Relaxed structures from a DFT study of N at the Σ5 (210)[001] symmetric tilt grain boundary in bcc W

They can include metastable forms and reference structures, such as a clean host or a free molecule. Learned potentials proposed many of the starting structures, and made any amorphous part.

A periodic cell (1 N and 145 W atoms), relaxed in r2SCAN with the first 21 atoms held:
146
Lattice="12.676 0 0 0 7.0861 0 0 0 26.4684" pbc="T T T"
W 3.169 1.642 0
W 10.769 1.749 0.143
W 0.669 1.755 0.319
W 5.544 4.136 1.034
W 2.366 4.169 1.057
W 8.754 4.179 1.052
W 11.907 4.211 1.064
W 7.132 6.47 1.429
W 4.016 6.428 1.463
W 10.299 6.393 1.517
W 0.834 6.362 1.565
W 5.504 6.362 24.903
W 2.322 6.428 25.006
W 8.715 6.393 24.951
W 11.882 6.47 25.039
W 0.794 4.136 25.435
W 3.972 4.169 25.412
W 7.107 4.211 25.404
W 10.26 4.179 25.416
W 5.669 1.755 26.15
W 8.245 1.749 26.325
W 5.56 1.424 2.302
W 8.785 1.393 2.397
W 2.386 1.373 2.492
W 11.905 1.357 2.527
W 0.802 3.5 3.14
W 3.967 3.515 3.108
W 7.16 3.517 3.093
W 10.339 3.513 3.122
W 5.57 5.665 3.718
W 2.399 5.643 3.781
W 11.905 5.639 3.798
W 8.736 5.656 3.752
W 0.814 0.644 4.539
W 3.992 0.65 4.492
W 10.314 0.648 4.516
W 7.148 0.656 4.467
W 5.566 2.783 5.195
W 8.736 2.781 5.214
W 2.397 2.779 5.251
W 11.904 2.781 5.269
W 0.813 4.906 5.927
W 3.982 4.904 5.899
W 7.148 4.904 5.884
W 10.318 4.907 5.911
W 5.566 7.016 6.604
W 8.727 7.014 6.621
W 2.4 7.012 6.655
W 11.902 7.012 6.668
W 3.98 2.033 7.34
W 7.146 2.035 7.326
W 10.316 2.034 7.35
W 0.811 2.034 7.364
W 2.398 4.165 8.038
W 5.564 4.159 7.994
W 8.729 4.16 8.003
W 11.9 4.167 8.048
W 7.145 6.294 8.734
W 0.811 6.292 8.795
W 3.979 6.291 8.767
W 10.317 6.292 8.776
W 2.394 1.292 9.53
W 5.562 1.293 9.474
W 8.725 1.292 9.483
W 11.898 1.292 9.541
W 0.807 3.444 10.117
W 3.98 3.433 10.1
W 7.141 3.43 10.098
W 10.307 3.435 10.106
W 5.596 5.58 10.803
W 8.694 5.581 10.812
W 2.436 5.572 10.914
W 11.877 5.572 10.932
W 0.797 0.548 11.824
W 3.963 0.577 11.788
W 7.139 0.606 11.768
W 10.311 0.572 11.799
W 5.527 2.812 12.138
W 8.734 2.817 12.14
W 2.373 2.911 12.178
W 11.887 2.917 12.182
W 5.198 5.411 13.33
W 8.993 5.403 13.344
W 2.19 5.386 13.475
W 11.992 5.376 13.498
N 7.095 5.043 13.652
W 3.922 2.998 14.247
W 7.117 3.064 14.23
W 0.778 2.977 14.272
W 10.308 2.997 14.251
W 5.518 0.819 14.739
W 8.706 0.818 14.738
W 2.363 0.806 14.757
W 11.864 0.813 14.77
W 7.104 5.805 15.547
W 3.923 5.802 15.629
W 10.289 5.805 15.636
W 0.769 5.796 15.687
W 2.346 3.659 16.332
W 5.503 3.655 16.323
W 8.716 3.655 16.325
W 11.868 3.66 16.338
W 7.108 1.503 16.935
W 0.77 1.507 16.996
W 3.934 1.511 16.977
W 10.283 1.512 16.981
W 2.353 6.481 17.72
W 5.516 6.485 17.699
W 8.701 6.486 17.701
W 11.862 6.48 17.726
W 3.937 4.345 18.438
W 7.11 4.35 18.403
W 10.28 4.345 18.446
W 0.769 4.337 18.465
W 2.35 2.2 19.123
W 5.522 2.205 19.097
W 8.695 2.207 19.102
W 11.86 2.202 19.129
W 3.932 0.074 19.831
W 7.111 0.077 19.807
W 10.283 0.076 19.845
W 0.765 0.077 19.869
W 5.524 5.036 20.545
W 2.35 5.037 20.571
W 8.694 5.038 20.554
W 11.862 5.037 20.58
W 3.937 2.898 21.221
W 7.108 2.904 21.197
W 10.275 2.899 21.244
W 0.766 2.9 21.269
W 5.521 0.749 21.927
W 8.699 0.752 21.945
W 2.341 0.753 21.976
W 11.86 0.758 21.997
W 3.937 5.724 22.698
W 7.109 5.722 22.68
W 10.278 5.735 22.72
W 0.765 5.743 22.757
W 5.536 3.567 23.323
W 8.676 3.58 23.336
W 2.366 3.583 23.352
W 11.853 3.586 23.362
W 7.108 1.41 23.939
W 3.952 1.424 23.977
W 10.224 1.44 24.067
W 0.772 1.466 24.17

A slab (1 N and 146 W atoms), relaxed in r2SCAN with the first 21 atoms held:
147
Lattice="12.676 0 0 0 7.0861 0 0 0 38.6" pbc="T T F"
W 5.509 6.376 17.733
W 2.324 6.441 17.822
W 8.72 6.402 17.778
W 11.882 6.481 17.849
W 0.792 4.147 18.247
W 3.969 4.187 18.225
W 7.107 4.219 18.223
W 10.26 4.182 18.231
W 5.672 1.766 18.973
W 8.247 1.747 19.135
W 3.168 1.678 19.284
W 10.762 1.746 19.426
W 0.662 1.762 19.589
W 5.533 4.149 20.318
W 2.357 4.187 20.337
W 8.745 4.184 20.334
W 11.898 4.22 20.34
W 4.002 6.439 20.74
W 7.122 6.482 20.714
W 0.82 6.38 20.831
W 10.286 6.406 20.784
N 8.713 2.15 6.144
W 2.315 4.907 6.501
W 11.901 4.903 6.495
W 10.293 2.882 7.037
W 7.163 2.804 7.105
W 0.748 2.878 7.105
W 3.882 2.903 7.131
W 8.697 0.71 7.724
W 2.362 0.765 7.733
W 5.531 0.809 7.765
W 11.847 0.764 7.766
W 0.772 5.678 8.391
W 3.926 5.695 8.384
W 7.091 5.719 8.431
W 10.29 5.673 8.371
W 5.506 3.599 9.117
W 8.693 3.57 9.127
W 2.353 3.552 9.154
W 11.879 3.557 9.183
W 0.769 1.404 9.834
W 3.949 1.425 9.822
W 7.103 1.435 9.823
W 10.271 1.426 9.814
W 5.534 6.389 10.518
W 8.687 6.383 10.513
W 2.365 6.383 10.551
W 11.851 6.384 10.561
W 3.948 4.268 11.248
W 0.767 4.272 11.272
W 7.106 4.266 11.253
W 10.275 4.271 11.256
W 5.523 2.141 11.946
W 8.698 2.137 11.945
W 2.348 2.139 11.966
W 11.866 2.136 11.976
W 7.113 0.013 12.641
W 0.765 0.019 12.689
W 3.93 0.015 12.656
W 10.283 0.017 12.665
W 2.35 4.987 13.401
W 5.525 4.99 13.371
W 8.698 4.989 13.379
W 11.863 4.984 13.403
W 3.938 2.859 14.046
W 7.111 2.859 14.03
W 0.768 2.859 14.089
W 10.278 2.858 14.065
W 2.343 0.716 14.8
W 5.523 0.713 14.758
W 8.703 0.713 14.774
W 11.864 0.718 14.817
W 3.937 5.7 15.517
W 7.11 5.696 15.503
W 10.281 5.709 15.537
W 0.768 5.718 15.571
W 5.537 3.552 16.15
W 2.37 3.559 16.178
W 8.676 3.562 16.161
W 11.855 3.561 16.185
W 3.958 1.411 16.802
W 7.111 1.4 16.758
W 10.23 1.431 16.883
W 0.781 1.455 16.98
W 5.547 1.457 21.583
W 8.775 1.431 21.678
W 2.374 1.413 21.764
W 11.896 1.402 21.804
W 0.793 3.55 22.413
W 3.957 3.563 22.39
W 7.148 3.559 22.375
W 10.33 3.562 22.403
W 2.391 5.701 23.046
W 5.56 5.718 22.993
W 8.724 5.709 23.024
W 11.895 5.697 23.058
W 7.14 0.72 23.747
W 0.807 0.715 23.808
W 3.986 0.716 23.764
W 10.302 0.713 23.786
W 2.392 2.86 24.518
W 5.559 2.859 24.474
W 8.725 2.858 24.493
W 11.895 2.862 24.534
W 0.806 4.988 25.187
W 3.978 4.987 25.173
W 7.14 4.98 25.154
W 10.308 4.989 25.183
W 2.397 0.016 25.908
W 5.563 0.018 25.875
W 8.717 0.017 25.89
W 11.894 0.016 25.918
W 0.806 2.144 26.627
W 3.979 2.135 26.604
W 7.141 2.14 26.593
W 10.305 2.135 26.611
W 2.387 4.27 27.312
W 5.557 4.268 27.293
W 8.725 4.27 27.3
W 11.9 4.27 27.319
W 0.806 6.383 28.035
W 3.965 6.383 28.03
W 7.14 6.38 27.98
W 10.319 6.383 28.037
W 2.384 1.43 28.741
W 5.556 1.406 28.736
W 8.726 1.407 28.74
W 11.903 1.43 28.747
W 3.974 3.55 29.415
W 7.141 3.54 29.396
W 10.311 3.549 29.419
W 0.805 3.594 29.458
W 2.375 5.713 30.173
W 5.562 5.68 30.165
W 8.722 5.681 30.168
W 11.91 5.713 30.176
W 7.143 0.74 30.816
W 0.803 0.819 30.814
W 3.945 0.767 30.844
W 10.339 0.766 30.852
W 2.448 2.903 31.447
W 11.838 2.904 31.45
W 5.578 2.869 31.482
W 8.705 2.87 31.485
W 7.14 4.798 32.106
W 4.056 4.937 32.057
W 10.231 4.938 32.06

A slab (1 N and 146 W atoms), relaxed in r2SCAN with the first 21 atoms held:
147
Lattice="12.676 0 0 0 7.0861 0 0 0 38.6" pbc="T T F"
W 5.509 6.376 17.733
W 2.324 6.441 17.822
W 8.72 6.402 17.778
W 11.882 6.481 17.849
W 0.792 4.147 18.247
W 3.969 4.187 18.225
W 7.107 4.219 18.223
W 10.26 4.182 18.231
W 5.672 1.766 18.973
W 8.247 1.747 19.135
W 3.168 1.678 19.284
W 10.762 1.746 19.426
W 0.662 1.762 19.589
W 5.533 4.149 20.318
W 2.357 4.187 20.337
W 8.745 4.184 20.334
W 11.898 4.22 20.34
W 4.002 6.439 20.74
W 7.122 6.482 20.714
W 0.82 6.38 20.831
W 10.286 6.406 20.784
W 2.315 4.891 6.497
W 11.896 4.892 6.499
W 0.768 2.869 7.104
W 3.87 2.887 7.123
W 10.344 2.886 7.126
W 7.11 2.756 7.166
W 2.369 0.752 7.742
W 5.526 0.809 7.741
W 8.691 0.807 7.743
W 11.845 0.753 7.747
W 0.768 5.678 8.385
W 3.94 5.687 8.372
W 10.275 5.686 8.376
W 7.108 5.758 8.456
W 5.527 3.581 9.097
W 8.689 3.579 9.101
W 2.353 3.549 9.159
W 11.86 3.55 9.161
W 0.768 1.403 9.836
W 3.947 1.425 9.826
W 7.109 1.435 9.846
W 10.268 1.426 9.831
W 5.531 6.388 10.514
W 8.686 6.387 10.517
W 2.364 6.383 10.55
W 11.849 6.383 10.556
W 3.946 4.27 11.245
W 0.768 4.275 11.271
W 7.109 4.265 11.25
W 10.269 4.27 11.254
W 5.521 2.142 11.943
W 8.697 2.143 11.949
W 2.347 2.139 11.965
W 11.865 2.14 11.97
W 7.112 0.013 12.647
W 0.765 0.021 12.688
W 3.929 0.016 12.656
W 10.286 0.018 12.669
W 2.348 4.986 13.394
W 5.521 4.99 13.37
W 8.696 4.991 13.38
W 11.864 4.986 13.402
W 3.935 2.86 14.046
W 7.109 2.861 14.031
W 0.768 2.86 14.087
W 10.279 2.861 14.067
W 2.342 0.715 14.797
W 5.521 0.714 14.758
W 8.703 0.716 14.775
W 11.864 0.72 14.816
W 3.937 5.7 15.516
W 7.109 5.697 15.503
W 10.28 5.71 15.537
W 0.767 5.719 15.569
W 5.536 3.551 16.149
W 2.37 3.561 16.175
W 8.675 3.562 16.161
W 11.854 3.562 16.184
W 3.955 1.412 16.801
W 7.11 1.401 16.758
W 10.23 1.432 16.883
W 0.779 1.456 16.979
W 5.547 1.458 21.583
W 8.774 1.431 21.676
W 2.375 1.413 21.764
W 11.897 1.402 21.803
W 0.794 3.548 22.414
W 3.958 3.563 22.392
W 7.147 3.56 22.376
W 10.329 3.561 22.404
W 2.392 5.701 23.047
W 5.56 5.718 22.994
W 8.724 5.709 23.024
W 11.896 5.697 23.055
W 7.139 0.719 23.748
W 0.808 0.715 23.808
W 3.985 0.716 23.766
W 10.302 0.713 23.785
W 2.393 2.859 24.521
W 5.559 2.858 24.478
W 8.725 2.856 24.491
W 11.896 2.862 24.531
W 0.807 4.987 25.189
W 3.978 4.986 25.177
W 7.138 4.979 25.156
W 10.308 4.988 25.183
W 2.399 0.016 25.91
W 5.561 0.018 25.878
W 8.717 0.017 25.885
W 11.896 0.018 25.913
W 0.808 2.145 26.629
W 3.979 2.137 26.612
W 7.138 2.141 26.599
W 10.305 2.134 26.61
W 2.391 4.271 27.315
W 5.556 4.267 27.302
W 8.724 4.267 27.291
W 11.902 4.27 27.317
W 0.808 6.382 28.035
W 3.963 6.387 28.03
W 7.143 6.383 27.974
W 10.319 6.383 28.03
W 2.386 1.431 28.746
W 5.556 1.409 28.743
W 8.722 1.409 28.731
W 11.902 1.43 28.743
W 7.143 3.54 29.418
W 10.309 3.549 29.417
W 3.972 3.552 29.437
W 0.802 3.593 29.466
W 5.566 5.681 30.146
W 8.746 5.698 30.123
W 2.335 5.723 30.173
W 11.901 5.716 30.172
W 7.163 0.701 30.843
W 0.786 0.813 30.813
W 3.939 0.729 30.859
W 10.352 0.766 30.852
W 2.444 2.916 31.441
W 8.704 2.858 31.442
W 5.575 2.774 31.512
W 11.834 2.894 31.451
W 4.08 4.948 32.11
W 10.165 4.968 32.06
W 7.169 4.883 32.156
N 5.608 4.22 33.081

A slab (1 N and 146 W atoms), relaxed in r2SCAN with the first 21 atoms held:
147
Lattice="12.676 0 0 0 7.0861 0 0 0 38.6" pbc="T T F"
W 5.509 6.376 17.733
W 2.324 6.441 17.822
W 8.72 6.402 17.778
W 11.882 6.481 17.849
W 0.792 4.147 18.247
W 3.969 4.187 18.225
W 7.107 4.219 18.223
W 10.26 4.182 18.231
W 5.672 1.766 18.973
W 8.247 1.747 19.135
W 3.168 1.678 19.284
W 10.762 1.746 19.426
W 0.662 1.762 19.589
W 5.533 4.149 20.318
W 2.357 4.187 20.337
W 8.745 4.184 20.334
W 11.898 4.22 20.34
W 4.002 6.439 20.74
W 7.122 6.482 20.714
W 0.82 6.38 20.831
W 10.286 6.406 20.784
W 2.315 4.888 6.497
W 11.897 4.889 6.499
W 0.768 2.865 7.104
W 3.87 2.883 7.123
W 10.344 2.883 7.126
W 7.111 2.752 7.166
W 2.369 0.748 7.742
W 11.845 0.75 7.747
W 5.526 0.805 7.741
W 8.691 0.804 7.744
W 0.769 5.675 8.385
W 3.94 5.683 8.372
W 10.276 5.683 8.377
W 7.108 5.754 8.456
W 5.527 3.577 9.097
W 8.689 3.576 9.101
W 2.354 3.545 9.158
W 11.861 3.546 9.162
W 0.769 1.399 9.837
W 3.948 1.422 9.826
W 7.109 1.432 9.847
W 10.268 1.422 9.831
W 5.532 6.384 10.514
W 8.686 6.383 10.518
W 2.364 6.379 10.55
W 11.849 6.38 10.556
W 3.946 4.267 11.245
W 0.768 4.272 11.271
W 7.109 4.261 11.251
W 10.27 4.267 11.254
W 5.521 2.139 11.943
W 8.697 2.14 11.949
W 2.348 2.136 11.965
W 11.865 2.137 11.97
W 7.112 0.01 12.647
W 0.766 0.018 12.689
W 3.929 0.013 12.656
W 10.286 0.016 12.669
W 2.349 4.983 13.395
W 5.522 4.988 13.37
W 8.697 4.989 13.38
W 11.864 4.984 13.402
W 3.936 2.858 14.046
W 7.109 2.859 14.032
W 0.768 2.858 14.088
W 10.279 2.859 14.067
W 2.342 0.714 14.797
W 5.521 0.712 14.758
W 8.703 0.714 14.775
W 11.864 0.719 14.816
W 3.937 5.698 15.517
W 7.11 5.695 15.503
W 10.281 5.708 15.538
W 0.767 5.717 15.569
W 5.537 3.55 16.15
W 2.37 3.56 16.175
W 8.675 3.561 16.162
W 11.854 3.561 16.184
W 3.955 1.411 16.802
W 7.11 1.399 16.758
W 10.23 1.431 16.883
W 0.779 1.456 16.979
W 5.548 1.457 21.584
W 8.774 1.43 21.677
W 2.373 1.412 21.763
W 11.895 1.401 21.805
W 0.792 3.548 22.413
W 3.957 3.563 22.39
W 7.148 3.56 22.377
W 10.328 3.559 22.402
W 2.39 5.7 23.047
W 5.561 5.718 22.993
W 8.724 5.709 23.026
W 11.892 5.694 23.059
W 7.14 0.72 23.75
W 0.805 0.712 23.806
W 3.985 0.717 23.764
W 10.302 0.712 23.788
W 2.39 2.857 24.516
W 5.559 2.86 24.476
W 8.725 2.858 24.492
W 11.894 2.86 24.537
W 0.803 4.984 25.188
W 3.978 4.987 25.169
W 7.14 4.982 25.157
W 10.306 4.985 25.185
W 2.396 0.017 25.907
W 5.566 0.022 25.871
W 8.718 0.019 25.895
W 11.89 0.012 25.915
W 0.802 2.138 26.627
W 3.98 2.141 26.605
W 7.142 2.145 26.596
W 10.305 2.132 26.618
W 2.387 4.263 27.301
W 5.56 4.279 27.292
W 8.725 4.271 27.309
W 11.895 4.263 27.324
W 0.783 6.388 28.028
W 3.977 6.393 28.019
W 7.141 6.388 27.989
W 10.316 6.377 28.043
W 5.569 1.425 28.726
W 2.384 1.42 28.754
W 8.726 1.414 28.753
W 11.895 1.415 28.755
W 10.309 3.545 29.431
W 3.992 3.557 29.413
W 7.143 3.557 29.409
W 0.786 3.552 29.451
W 2.357 5.655 30.063
W 5.551 5.713 30.176
W 8.726 5.691 30.184
W 11.908 5.709 30.183
W 7.125 0.782 30.811
W 10.359 0.77 30.847
W 0.9 0.696 30.946
W 3.946 0.806 30.878
W 2.469 3.018 31.43
W 5.569 2.924 31.495
W 8.703 2.893 31.501
W 11.848 2.883 31.457
N 2.536 6.761 31.878
W 3.864 5.14 32.047
W 7.13 4.841 32.109
W 10.25 4.934 32.069
